Relaxed structures from a DFT study of Co at the coincidence interface of Cu(111) with Ru(0001)

They can include metastable forms and reference structures, such as a clean host or a free molecule. Learned potentials proposed many of the starting structures, and made any amorphous part.

A periodic cell (CoCu90Ru48, net moment 2.2 μB), relaxed in r2SCAN with the first 25 atoms held:
139
Lattice="8.8487 2.1895 0 -6.3205 6.5684 0 0 0 23.3596" pbc="T T T"
Ru 1.865 1.82 19.224
Ru -0.64 2.51 19.224
Ru 6.286 2.876 19.211
Ru 3.736 3.631 19.201
Ru 1.248 4.398 19.211
Ru -1.245 5.075 19.206
Ru 5.706 5.415 19.201
Ru -3.764 5.81 19.211
Ru 3.176 6.228 19.201
Ru -6.305 6.564 19.224
Ru 0.625 6.946 19.206
Ru -1.931 7.631 19.206
Cu 0.414 1.442 21.442
Cu 3.009 1.428 21.478
Cu 5.542 1.465 21.459
Cu 1.751 3.516 21.503
Cu -0.872 3.696 21.478
Cu 6.797 3.752 21.503
Cu 0.398 5.747 21.459
Cu -4.779 5.815 21.503
Cu -2.171 5.871 21.459
Cu 1.633 7.959 21.478
Cu 4.341 3.645 21.597
Cu -3.459 3.742 21.597
Cu 2.886 5.696 21.597
Cu 1.689 0.743 0.177
Cu -2.114 2.93 0.223
Cu 0.4 2.903 0.178
Cu 2.969 2.909 0.223
Cu 5.53 2.902 0.234
Cu 8.024 2.896 0.179
Cu -3.388 5.149 0.234
Cu -0.871 5.108 0.192
Cu 1.65 5.061 0.237
Cu -2.086 7.31 0.192
Cu 0.428 7.262 0.193
Cu 2.937 7.274 0.223
Cu 4.214 5.1 0.282
Cu -0.837 2.177 2.264
Cu 1.687 2.196 2.263
Cu 4.232 2.194 2.276
Cu 6.771 2.174 2.27
Cu -2.107 4.381 2.278
Cu 0.408 4.367 2.273
Cu 2.95 4.374 2.299
Cu 5.494 4.371 2.298
Cu -5.878 6.57 2.264
Cu -3.358 6.59 2.271
Cu -0.833 6.566 2.262
Cu 1.696 6.557 2.278
Cu 4.225 6.575 2.298
Cu 0.442 1.466 4.338
Cu 2.965 1.477 4.332
Cu 5.501 1.463 4.325
Cu -0.832 3.645 4.337
Cu 6.767 3.643 4.343
Cu 1.691 3.657 4.344
Cu 4.23 3.655 4.349
Cu -2.089 5.846 4.329
Cu 0.439 5.842 4.329
Cu -4.606 5.853 4.342
Cu 1.719 8.032 4.333
Cu -3.351 3.65 4.351
Cu 2.971 5.846 4.351
Cu 1.719 0.752 6.41
Cu -2.08 2.908 6.409
Cu 0.439 2.932 6.415
Cu 2.959 2.945 6.403
Cu 5.5 2.925 6.397
Cu 8.047 2.926 6.413
Cu -3.332 5.111 6.404
Cu -0.815 5.113 6.382
Cu 1.713 5.132 6.403
Cu 4.241 5.118 6.417
Cu -2.083 7.315 6.377
Cu 0.462 7.317 6.377
Cu 3.001 7.319 6.406
Cu 4.2 2.218 8.433
Cu -3.324 6.56 8.446
Cu -0.796 6.594 8.393
Cu 1.757 6.629 8.444
Cu -0.805 2.191 8.505
Cu 1.705 2.219 8.494
Cu 6.767 2.219 8.45
Cu -2.051 4.346 8.454
Cu 0.473 4.418 8.461
Cu 2.976 4.422 8.485
Cu 5.495 4.383 8.489
Cu -5.836 6.593 8.498
Cu 4.278 6.569 8.493
Cu 5.399 1.499 10.427
Cu -1.959 5.78 10.43
Cu 2.931 1.357 10.517
Cu -0.653 3.692 10.542
Cu 0.527 6.001 10.455
Cu 1.662 8.175 10.538
Cu 0.46 1.477 10.595
Co -3.262 3.657 10.637
Cu 1.768 3.704 10.562
Cu 4.176 3.655 10.567
Cu 6.715 3.708 10.557
Cu -4.562 5.793 10.555
Cu 2.998 5.931 10.584
Ru 1.465 0.364 12.817
Ru 3.392 2.189 12.825
Ru 0.818 2.88 12.813
Ru 7.817 3.238 12.813
Ru -1.718 3.623 12.812
Ru 5.293 3.988 12.831
Ru 2.737 4.688 12.83
Ru 0.184 5.402 12.831
Ru -2.352 6.207 12.832
Ru 4.601 6.551 12.811
Ru 2.105 7.234 12.829
Ru -0.385 7.994 12.838
Ru 1.892 1.804 14.938
Ru -0.642 2.526 14.94
Ru 6.317 2.895 14.935
Ru 1.26 4.35 14.939
Ru -1.281 5.08 14.916
Ru -3.802 5.811 14.941
Ru 0.632 6.9 14.923
Ru -1.9 7.644 14.915
Ru 2.526 8.726 14.943
Ru 3.789 3.631 14.955
Ru 5.674 5.446 14.953
Ru 3.159 6.173 14.965
Ru 3.364 2.165 17.097
Ru 0.833 2.901 17.096
Ru 7.787 3.256 17.099
Ru -1.689 3.625 17.096
Ru 5.258 3.982 17.117
Ru 2.727 4.728 17.118
Ru 0.198 5.456 17.074
Ru -2.315 6.183 17.08
Ru 4.638 6.547 17.116
Ru -4.846 6.912 17.099
Ru 2.098 7.278 17.099
Ru -0.431 7.998 17.077

A periodic cell (CoCu90Ru48, net moment 2.2 μB), relaxed in r2SCAN with the first 25 atoms held:
139
Lattice="8.8487 2.1895 0 -6.3205 6.5684 0 0 0 23.3596" pbc="T T T"
Ru 1.865 1.82 19.224
Ru -0.64 2.51 19.224
Ru 6.286 2.876 19.211
Ru 3.736 3.631 19.201
Ru 1.248 4.398 19.211
Ru -1.245 5.075 19.206
Ru 5.706 5.415 19.201
Ru -3.764 5.81 19.211
Ru 3.176 6.228 19.201
Ru -6.305 6.564 19.224
Ru 0.625 6.946 19.206
Ru -1.931 7.631 19.206
Cu 0.414 1.442 21.442
Cu 3.009 1.428 21.478
Cu 5.542 1.465 21.459
Cu 1.751 3.516 21.503
Cu -0.872 3.696 21.478
Cu 6.797 3.752 21.503
Cu 0.398 5.747 21.459
Cu -4.779 5.815 21.503
Cu -2.171 5.871 21.459
Cu 1.633 7.959 21.478
Cu 4.341 3.645 21.597
Cu -3.459 3.742 21.597
Cu 2.886 5.696 21.597
Cu 1.684 0.736 0.178
Cu -2.119 2.922 0.223
Cu 0.395 2.896 0.178
Cu 2.964 2.901 0.224
Cu 5.525 2.894 0.235
Cu 8.019 2.889 0.178
Cu -3.393 5.143 0.235
Cu -0.876 5.101 0.192
Cu 1.646 5.054 0.236
Cu -2.091 7.303 0.192
Cu 0.423 7.255 0.192
Cu 2.932 7.267 0.223
Cu 4.209 5.093 0.281
Cu -0.847 2.163 2.264
Cu 1.677 2.182 2.264
Cu 4.221 2.18 2.276
Cu 6.76 2.159 2.271
Cu -2.117 4.367 2.277
Cu 0.398 4.354 2.271
Cu 2.94 4.36 2.297
Cu 5.484 4.357 2.297
Cu 1.686 6.543 2.277
Cu -5.889 6.556 2.264
Cu -3.368 6.577 2.271
Cu -0.843 6.553 2.26
Cu 4.215 6.562 2.298
Cu 0.427 1.445 4.339
Cu 5.486 1.443 4.327
Cu 2.95 1.456 4.335
Cu -3.365 3.631 4.349
Cu -0.846 3.624 4.336
Cu 1.677 3.636 4.343
Cu 4.215 3.635 4.349
Cu 6.752 3.622 4.342
Cu -4.621 5.834 4.341
Cu -2.102 5.826 4.327
Cu 0.424 5.821 4.327
Cu 2.957 5.826 4.349
Cu 1.703 8.011 4.334
Cu 1.7 0.726 6.413
Cu -2.099 2.881 6.407
Cu 0.421 2.902 6.414
Cu 2.94 2.918 6.405
Cu 5.48 2.899 6.398
Cu 8.026 2.898 6.414
Cu -3.351 5.089 6.398
Cu -0.833 5.085 6.38
Cu 1.694 5.104 6.399
Cu 4.223 5.093 6.415
Cu -2.102 7.288 6.379
Cu 0.441 7.288 6.379
Cu 2.982 7.294 6.406
Cu 4.179 2.183 8.437
Cu -2.075 4.318 8.443
Cu -0.825 6.554 8.396
Cu 1.734 6.592 8.441
Cu -0.827 2.155 8.506
Cu 1.682 2.184 8.504
Cu 6.739 2.183 8.451
Cu 5.472 4.347 8.482
Cu 0.451 4.378 8.456
Cu 2.958 4.39 8.483
Cu -3.35 6.532 8.451
Cu 4.254 6.544 8.482
Cu -5.864 6.564 8.505
Cu 5.368 1.438 10.435
Cu -2.003 5.724 10.441
Cu 0.498 5.948 10.445
Cu 2.91 1.321 10.525
Cu -0.692 3.649 10.535
Cu 1.628 8.128 10.53
Co 0.437 1.444 10.642
Cu -3.299 3.592 10.576
Cu 4.158 3.611 10.573
Cu 1.749 3.683 10.557
Cu 6.686 3.656 10.556
Cu -4.591 5.755 10.555
Cu 2.983 5.896 10.578
Ru 1.473 0.368 12.799
Ru 3.394 2.19 12.824
Ru 0.815 2.881 12.799
Ru 7.82 3.241 12.8
Ru -1.72 3.63 12.826
Ru 5.293 4.003 12.83
Ru 2.737 4.688 12.83
Ru 0.184 5.41 12.839
Ru -2.344 6.214 12.84
Ru 4.606 6.556 12.831
Ru 2.112 7.236 12.824
Ru -0.381 8.001 12.839
Ru 1.893 1.807 14.936
Ru -0.642 2.529 14.937
Ru 6.316 2.898 14.942
Ru 1.262 4.356 14.944
Ru -1.277 5.083 14.92
Ru -3.799 5.814 14.945
Ru 0.634 6.905 14.921
Ru -1.899 7.648 14.919
Ru 2.528 8.731 14.937
Ru 3.788 3.634 14.958
Ru 5.677 5.447 14.958
Ru 3.162 6.176 14.961
Ru 3.364 2.167 17.098
Ru 0.834 2.902 17.096
Ru 7.788 3.258 17.097
Ru -1.688 3.627 17.098
Ru 5.258 3.984 17.116
Ru 2.728 4.73 17.116
Ru 0.199 5.459 17.076
Ru -2.315 6.185 17.078
Ru 4.639 6.548 17.117
Ru -4.845 6.914 17.098
Ru 2.1 7.28 17.098
Ru -0.429 7.999 17.077

A periodic cell (CoCu90Ru48, net moment 2.2 μB), relaxed in r2SCAN with the first 25 atoms held:
139
Lattice="8.8487 2.1895 0 -6.3205 6.5684 0 0 0 23.3596" pbc="T T T"
Ru 1.865 1.82 19.224
Ru -0.64 2.51 19.224
Ru 6.286 2.876 19.211
Ru 3.736 3.631 19.201
Ru 1.248 4.398 19.211
Ru -1.245 5.075 19.206
Ru 5.706 5.415 19.201
Ru -3.764 5.81 19.211
Ru 3.176 6.228 19.201
Ru -6.305 6.564 19.224
Ru 0.625 6.946 19.206
Ru -1.931 7.631 19.206
Cu 0.414 1.442 21.442
Cu 3.009 1.428 21.478
Cu 5.542 1.465 21.459
Cu 1.751 3.516 21.503
Cu -0.872 3.696 21.478
Cu 6.797 3.752 21.503
Cu 0.398 5.747 21.459
Cu -4.779 5.815 21.503
Cu -2.171 5.871 21.459
Cu 1.633 7.959 21.478
Cu 4.341 3.645 21.597
Cu -3.459 3.742 21.597
Cu 2.886 5.696 21.597
Cu 1.683 0.735 0.178
Cu -2.12 2.921 0.223
Cu 0.394 2.895 0.178
Cu 2.963 2.9 0.224
Cu 5.524 2.893 0.236
Cu 8.018 2.889 0.178
Cu -3.394 5.141 0.235
Cu -0.877 5.101 0.192
Cu 1.645 5.053 0.236
Cu -2.092 7.301 0.192
Cu 0.422 7.254 0.193
Cu 2.931 7.266 0.223
Cu 4.208 5.092 0.281
Cu -0.849 2.16 2.263
Cu 1.674 2.18 2.263
Cu 4.22 2.178 2.276
Cu 6.76 2.158 2.27
Cu -2.119 4.365 2.277
Cu 0.397 4.351 2.27
Cu 2.938 4.358 2.299
Cu 5.481 4.355 2.297
Cu 1.685 6.541 2.278
Cu -5.89 6.553 2.265
Cu -3.37 6.575 2.271
Cu -0.845 6.551 2.261
Cu 4.213 6.559 2.298
Cu 0.423 1.441 4.338
Cu 5.485 1.44 4.324
Cu 2.947 1.454 4.333
Cu -3.368 3.628 4.349
Cu -0.848 3.62 4.335
Cu 1.674 3.633 4.343
Cu 6.749 3.618 4.342
Cu -4.625 5.83 4.342
Cu -2.106 5.823 4.326
Cu 0.421 5.817 4.327
Cu 1.701 8.007 4.337
Cu 4.213 3.632 4.35
Cu 2.954 5.824 4.352
Cu 1.695 0.723 6.411
Cu -2.104 2.875 6.405
Cu 0.416 2.896 6.413
Cu 2.937 2.915 6.405
Cu 5.477 2.893 6.4
Cu 8.022 2.892 6.415
Cu -3.355 5.085 6.4
Cu -0.838 5.08 6.377
Cu 1.69 5.1 6.401
Cu 4.22 5.091 6.418
Cu -2.104 7.286 6.373
Cu 0.438 7.281 6.38
Cu 2.98 7.29 6.412
Cu 4.17 2.175 8.438
Cu -2.081 4.307 8.439
Cu -3.355 6.531 8.446
Cu -0.834 6.546 8.393
Cu 1.732 6.588 8.444
Cu -0.84 2.147 8.5
Cu 1.676 2.185 8.497
Cu 6.733 2.169 8.454
Cu 5.465 4.334 8.482
Cu 0.441 4.374 8.455
Cu 2.952 4.386 8.483
Cu 4.256 6.544 8.5
Cu -5.859 6.558 8.51
Cu 5.346 1.418 10.438
Cu -2.038 5.708 10.431
Cu 0.479 5.94 10.439
Cu 2.885 1.311 10.528
Cu -0.705 3.642 10.536
Cu 1.626 8.116 10.531
Cu 0.416 1.452 10.595
Cu -3.301 3.557 10.575
Cu 4.145 3.594 10.573
Cu 6.678 3.626 10.559
Cu 1.733 3.675 10.559
Co -4.621 5.736 10.616
Cu 2.967 5.877 10.574
Ru 1.469 0.367 12.792
Ru 3.398 2.191 12.825
Ru 0.821 2.882 12.816
Ru 7.816 3.248 12.816
Ru -1.717 3.63 12.83
Ru 5.291 4.004 12.829
Ru 2.735 4.684 12.832
Ru 0.185 5.41 12.836
Ru -2.337 6.217 12.832
Ru 4.607 6.556 12.812
Ru 2.115 7.236 12.826
Ru -0.375 8.004 12.834
Ru 1.895 1.809 14.942
Ru -0.64 2.53 14.941
Ru 6.318 2.899 14.937
Ru 1.262 4.354 14.938
Ru -1.277 5.085 14.919
Ru -3.798 5.816 14.934
Ru 0.634 6.904 14.922
Ru -1.898 7.648 14.917
Ru 2.53 8.73 14.938
Ru 3.792 3.634 14.959
Ru 5.678 5.448 14.963
Ru 3.164 6.176 14.957
Ru 3.365 2.167 17.1
Ru 0.835 2.903 17.098
Ru 7.789 3.257 17.098
Ru -1.687 3.628 17.099
Ru 5.259 3.985 17.116
Ru 2.729 4.731 17.116
Ru 0.2 5.459 17.075
Ru -2.314 6.185 17.079
Ru 4.64 6.55 17.116
Ru -4.844 6.914 17.097
Ru 2.101 7.28 17.099
Ru -0.428 8 17.076

A periodic cell (CoCu90Ru48, net moment 2.1 μB), relaxed in r2SCAN with the first 25 atoms held:
139
Lattice="8.8487 2.1895 0 -6.3205 6.5684 0 0 0 23.3596" pbc="T T T"
Ru 1.865 1.82 19.224
Ru -0.64 2.51 19.224
Ru 6.286 2.876 19.211
Ru 3.736 3.631 19.201
Ru 1.248 4.398 19.211
Ru -1.245 5.075 19.206
Ru 5.706 5.415 19.201
Ru -3.764 5.81 19.211
Ru 3.176 6.228 19.201
Ru -6.305 6.564 19.224
Ru 0.625 6.946 19.206
Ru -1.931 7.631 19.206
Cu 0.414 1.442 21.442
Cu 3.009 1.428 21.478
Cu 5.542 1.465 21.459
Cu 1.751 3.516 21.503
Cu -0.872 3.696 21.478
Cu 6.797 3.752 21.503
Cu 0.398 5.747 21.459
Cu -4.779 5.815 21.503
Cu -2.171 5.871 21.459
Cu 1.633 7.959 21.478
Cu 4.341 3.645 21.597
Cu -3.459 3.742 21.597
Cu 2.886 5.696 21.597
Cu 1.68 0.744 0.178
Cu -2.122 2.93 0.223
Cu 0.392 2.904 0.179
Cu 2.961 2.909 0.224
Cu 5.522 2.902 0.237
Cu 8.015 2.897 0.179
Cu -0.879 5.11 0.192
Cu 1.642 5.063 0.236
Cu -3.397 5.15 0.234
Cu -2.095 7.31 0.193
Cu 0.419 7.263 0.193
Cu 2.928 7.275 0.224
Cu 4.206 5.101 0.281
Cu -0.853 2.179 2.264
Cu 1.671 2.197 2.264
Cu 4.215 2.195 2.277
Cu 6.755 2.175 2.272
Cu -2.124 4.383 2.277
Cu 0.392 4.369 2.272
Cu 2.934 4.375 2.297
Cu 5.477 4.373 2.297
Cu -5.894 6.571 2.264
Cu -3.375 6.591 2.271
Cu -0.849 6.568 2.262
Cu 1.68 6.558 2.278
Cu 4.208 6.576 2.298
Cu 0.417 1.468 4.338
Cu 2.941 1.478 4.334
Cu 5.477 1.465 4.329
Cu -0.856 3.647 4.337
Cu 6.742 3.645 4.343
Cu 1.668 3.659 4.341
Cu 4.206 3.657 4.348
Cu -2.112 5.848 4.328
Cu 0.415 5.844 4.329
Cu 2.947 5.848 4.35
Cu -4.631 5.855 4.341
Cu 1.695 8.033 4.335
Cu -3.375 3.653 4.351
Cu 1.687 0.754 6.411
Cu -2.112 2.912 6.409
Cu 0.408 2.934 6.412
Cu 2.928 2.947 6.402
Cu 5.468 2.928 6.4
Cu 8.013 2.929 6.411
Cu -3.364 5.118 6.401
Cu -0.846 5.117 6.383
Cu 1.682 5.134 6.401
Cu 4.211 5.121 6.415
Cu -2.114 7.316 6.381
Cu 0.43 7.317 6.382
Cu 2.97 7.321 6.407
Cu 4.159 2.217 8.435
Cu -0.843 6.593 8.406
Cu 1.722 6.627 8.447
Cu -0.846 2.194 8.499
Cu 1.662 2.226 8.49
Cu 6.729 2.216 8.453
Cu -2.088 4.361 8.452
Cu 0.432 4.423 8.46
Cu 2.941 4.424 8.481
Cu 5.458 4.376 8.484
Cu -5.88 6.598 8.495
Cu -3.366 6.566 8.456
Cu 4.243 6.574 8.483
Cu 5.345 1.508 10.433
Cu 2.87 1.375 10.518
Cu -0.712 3.698 10.535
Co -2.038 5.793 10.487
Cu 0.471 6.009 10.454
Cu 1.622 8.17 10.54
Cu 0.415 1.484 10.593
Cu -3.308 3.625 10.57
Cu 1.718 3.725 10.557
Cu 4.133 3.659 10.572
Cu 6.684 3.696 10.561
Cu -4.616 5.788 10.55
Cu 2.962 5.927 10.578
Ru 3.4 2.185 12.827
Ru 0.825 2.877 12.812
Ru 7.818 3.242 12.813
Ru -1.721 3.619 12.827
Ru 5.293 3.997 12.826
Ru 2.74 4.687 12.827
Ru 0.185 5.398 12.833
Ru -2.336 6.202 12.838
Ru 4.611 6.559 12.83
Ru -4.847 6.931 12.812
Ru 2.113 7.234 12.821
Ru -0.378 7.992 12.831
Ru 1.896 1.804 14.939
Ru -0.639 2.526 14.939
Ru 6.319 2.894 14.933
Ru 1.264 4.35 14.94
Ru -1.275 5.078 14.925
Ru -3.799 5.813 14.944
Ru 0.635 6.898 14.92
Ru -1.896 7.646 14.924
Ru 2.53 8.727 14.937
Ru 3.79 3.63 14.955
Ru 5.677 5.445 14.955
Ru 3.163 6.172 14.958
Ru 3.365 2.165 17.1
Ru 0.835 2.901 17.097
Ru 7.788 3.255 17.096
Ru -1.688 3.624 17.099
Ru 5.259 3.982 17.114
Ru 2.729 4.729 17.116
Ru 0.202 5.456 17.076
Ru -2.314 6.183 17.078
Ru 4.639 6.546 17.118
Ru -4.845 6.913 17.099
Ru 2.101 7.278 17.096
Ru -0.426 7.998 17.078

A periodic cell (CoCu90Ru48, net moment 2.2 μB), relaxed in r2SCAN with the first 25 atoms held:
139
Lattice="8.8487 2.1895 0 -6.3205 6.5684 0 0 0 23.3596" pbc="T T T"
Ru 1.865 1.82 19.224
Ru -0.64 2.51 19.224
Ru 6.286 2.876 19.211
Ru 3.736 3.631 19.201
Ru 1.248 4.398 19.211
Ru -1.245 5.075 19.206
Ru 5.706 5.415 19.201
Ru -3.764 5.81 19.211
Ru 3.176 6.228 19.201
Ru -6.305 6.564 19.224
Ru 0.625 6.946 19.206
Ru -1.931 7.631 19.206
Cu 0.414 1.442 21.442
Cu 3.009 1.428 21.478
Cu 5.542 1.465 21.459
Cu 1.751 3.516 21.503
Cu -0.872 3.696 21.478
Cu 6.797 3.752 21.503
Cu 0.398 5.747 21.459
Cu -4.779 5.815 21.503
Cu -2.171 5.871 21.459
Cu 1.633 7.959 21.478
Cu 4.341 3.645 21.597
Cu -3.459 3.742 21.597
Cu 2.886 5.696 21.597
Cu 1.688 0.734 0.178
Cu -2.115 2.921 0.223
Cu 0.399 2.894 0.178
Cu 2.968 2.899 0.224
Cu 5.529 2.892 0.234
Cu 8.023 2.888 0.178
Cu -3.389 5.141 0.235
Cu -0.871 5.1 0.192
Cu 1.65 5.052 0.236
Cu -2.087 7.301 0.193
Cu 0.427 7.252 0.192
Cu 2.937 7.265 0.223
Cu 4.213 5.091 0.281
Cu -0.839 2.159 2.263
Cu 1.685 2.178 2.263
Cu 4.231 2.176 2.275
Cu 6.769 2.156 2.269
Cu 0.407 4.35 2.272
Cu -2.109 4.364 2.276
Cu 2.948 4.357 2.298
Cu 5.492 4.353 2.296
Cu -0.834 6.549 2.261
Cu 1.695 6.539 2.277
Cu -5.88 6.552 2.263
Cu -3.36 6.573 2.271
Cu 4.223 6.558 2.298
Cu 0.44 1.439 4.337
Cu 5.499 1.438 4.325
Cu 2.964 1.452 4.333
Cu -3.353 3.625 4.349
Cu -0.834 3.618 4.336
Cu 1.69 3.631 4.343
Cu 4.227 3.63 4.348
Cu 6.764 3.617 4.34
Cu -4.61 5.828 4.342
Cu -2.09 5.82 4.327
Cu 0.436 5.815 4.327
Cu 1.716 8.006 4.333
Cu 2.969 5.821 4.351
Cu 1.718 0.719 6.41
Cu -2.083 2.873 6.406
Cu 0.437 2.893 6.412
Cu 2.958 2.912 6.405
Cu 5.496 2.892 6.396
Cu 8.042 2.891 6.41
Cu -3.335 5.081 6.399
Cu -0.818 5.077 6.38
Cu 1.709 5.097 6.402
Cu 4.238 5.087 6.415
Cu -2.084 7.281 6.377
Cu 0.458 7.28 6.378
Cu 2.996 7.287 6.409
Cu 4.2 2.174 8.437
Cu 6.765 2.171 8.45
Cu -2.058 4.306 8.444
Cu -3.324 6.524 8.45
Cu -0.804 6.543 8.394
Cu 1.752 6.588 8.45
Cu -0.812 2.143 8.501
Cu 1.706 2.178 8.495
Cu 5.488 4.337 8.481
Cu 0.464 4.364 8.453
Cu 2.973 4.382 8.484
Cu 4.271 6.538 8.485
Cu -5.841 6.556 8.499
Cu 5.398 1.417 10.428
Cu -1.978 5.704 10.444
Cu 0.521 5.916 10.437
Cu 2.936 1.311 10.527
Cu -0.679 3.621 10.54
Cu 0.459 1.436 10.592
Cu -3.283 3.577 10.579
Cu 4.171 3.595 10.569
Cu 6.696 3.633 10.551
Cu 1.764 3.662 10.559
Cu -4.561 5.753 10.554
Cu 3.006 5.886 10.581
Co 1.667 8.107 10.568
Ru 3.392 2.191 12.826
Ru 0.819 2.882 12.813
Ru 7.815 3.244 12.801
Ru -1.721 3.632 12.827
Ru 5.291 4.006 12.828
Ru 2.734 4.687 12.832
Ru 0.181 5.411 12.834
Ru -2.349 6.217 12.834
Ru 4.607 6.555 12.833
Ru -4.849 6.931 12.81
Ru 2.108 7.237 12.813
Ru -0.386 8.005 12.838
Ru 1.891 1.807 14.937
Ru -0.643 2.531 14.941
Ru 6.318 2.898 14.934
Ru 1.26 4.355 14.938
Ru -1.279 5.085 14.918
Ru -3.802 5.816 14.939
Ru 0.632 6.904 14.921
Ru -1.901 7.649 14.921
Ru 2.526 8.732 14.939
Ru 3.789 3.635 14.956
Ru 5.676 5.449 14.959
Ru 3.16 6.175 14.964
Ru 3.363 2.167 17.098
Ru 0.833 2.904 17.097
Ru 7.787 3.259 17.098
Ru -1.688 3.628 17.098
Ru 5.258 3.985 17.116
Ru 2.727 4.73 17.116
Ru 0.199 5.459 17.076
Ru -2.315 6.185 17.077
Ru 4.638 6.549 17.118
Ru -4.845 6.914 17.099
Ru 2.099 7.281 17.097
Ru -0.43 8.001 17.078

A periodic cell (CoCu90Ru48, net moment 1.9 μB), relaxed in r2SCAN with the first 25 atoms held:
139
Lattice="8.8487 2.1895 0 -6.3205 6.5684 0 0 0 23.3596" pbc="T T T"
Ru 1.865 1.82 19.224
Ru -0.64 2.51 19.224
Ru 6.286 2.876 19.211
Ru 3.736 3.631 19.201
Ru 1.248 4.398 19.211
Ru -1.245 5.075 19.206
Ru 5.706 5.415 19.201
Ru -3.764 5.81 19.211
Ru 3.176 6.228 19.201
Ru -6.305 6.564 19.224
Ru 0.625 6.946 19.206
Ru -1.931 7.631 19.206
Cu 0.414 1.442 21.442
Cu 3.009 1.428 21.478
Cu 5.542 1.465 21.459
Cu 1.751 3.516 21.503
Cu -0.872 3.696 21.478
Cu 6.797 3.752 21.503
Cu 0.398 5.747 21.459
Cu -4.779 5.815 21.503
Cu -2.171 5.871 21.459
Cu 1.633 7.959 21.478
Cu 4.341 3.645 21.597
Cu -3.459 3.742 21.597
Cu 2.886 5.696 21.597
Cu 1.684 0.737 0.177
Cu -2.119 2.923 0.222
Cu 0.395 2.896 0.177
Cu 2.965 2.901 0.223
Cu 5.525 2.894 0.234
Cu 8.019 2.889 0.177
Cu -3.393 5.143 0.234
Cu -0.876 5.102 0.192
Cu 1.646 5.054 0.235
Cu -2.091 7.303 0.192
Cu 0.423 7.255 0.192
Cu 2.933 7.267 0.223
Cu 4.21 5.093 0.281
Cu -0.846 2.162 2.262
Cu 1.677 2.182 2.262
Cu 4.223 2.18 2.275
Cu 6.762 2.16 2.269
Cu -2.116 4.367 2.276
Cu 0.4 4.354 2.27
Cu 2.941 4.361 2.297
Cu 5.484 4.357 2.296
Cu 1.688 6.543 2.276
Cu -5.886 6.556 2.262
Cu -3.367 6.577 2.27
Cu -0.841 6.553 2.26
Cu 4.216 6.562 2.297
Cu 0.428 1.445 4.335
Cu 5.488 1.444 4.323
Cu 2.951 1.457 4.332
Cu -3.363 3.63 4.349
Cu -0.844 3.623 4.333
Cu 1.679 3.637 4.341
Cu 4.216 3.635 4.348
Cu 6.753 3.622 4.341
Cu -4.619 5.833 4.34
Cu -2.101 5.826 4.324
Cu 0.427 5.821 4.324
Cu 2.959 5.827 4.349
Cu 1.706 8.012 4.331
Cu 1.701 0.726 6.409
Cu -2.097 2.88 6.405
Cu 0.425 2.901 6.411
Cu 2.942 2.92 6.404
Cu 5.482 2.897 6.398
Cu 8.028 2.9 6.409
Cu -3.346 5.089 6.398
Cu -0.829 5.084 6.376
Cu 1.695 5.106 6.4
Cu 4.225 5.093 6.413
Cu -2.101 7.289 6.375
Cu 0.445 7.289 6.375
Cu 2.986 7.294 6.404
Cu 4.18 2.183 8.438
Cu 6.743 2.184 8.448
Cu -2.07 4.317 8.444
Cu -3.348 6.531 8.449
Co -0.822 6.555 8.401
Cu 1.738 6.594 8.442
Cu -0.826 2.156 8.499
Cu 1.686 2.186 8.496
Cu 5.474 4.347 8.482
Cu 0.454 4.378 8.454
Cu 2.961 4.391 8.483
Cu 4.258 6.544 8.482
Cu -5.86 6.563 8.497
Cu 5.37 1.444 10.435
Cu -2.003 5.721 10.443
Cu 0.509 5.948 10.447
Cu 2.91 1.319 10.526
Cu -0.687 3.648 10.537
Cu 1.632 8.134 10.531
Cu 0.439 1.446 10.595
Cu -3.296 3.591 10.576
Cu 4.158 3.613 10.572
Cu 1.751 3.675 10.558
Cu 6.694 3.659 10.557
Cu -4.594 5.76 10.557
Cu 2.989 5.897 10.578
Ru 1.472 0.365 12.812
Ru 3.394 2.189 12.825
Ru 0.819 2.881 12.812
Ru 7.819 3.244 12.812
Ru -1.72 3.631 12.826
Ru 5.293 4.002 12.828
Ru 2.735 4.689 12.828
Ru 0.183 5.408 12.837
Ru -2.346 6.215 12.839
Ru 4.607 6.556 12.829
Ru 2.111 7.236 12.825
Ru -0.379 8.001 12.838
Ru 1.894 1.807 14.939
Ru -0.642 2.53 14.939
Ru 6.317 2.898 14.936
Ru 1.261 4.354 14.938
Ru -1.278 5.083 14.922
Ru -3.8 5.815 14.938
Ru 0.634 6.904 14.922
Ru -1.898 7.649 14.92
Ru 2.527 8.73 14.94
Ru 3.79 3.634 14.957
Ru 5.676 5.448 14.958
Ru 3.161 6.175 14.96
Ru 3.364 2.167 17.099
Ru 0.834 2.903 17.097
Ru 7.787 3.258 17.098
Ru -1.688 3.627 17.099
Ru 5.258 3.984 17.116
Ru 2.728 4.73 17.115
Ru 0.2 5.459 17.076
Ru -2.315 6.185 17.078
Ru 4.639 6.549 17.117
Ru -4.845 6.914 17.099
Ru 2.1 7.28 17.099
Ru -0.429 8 17.078
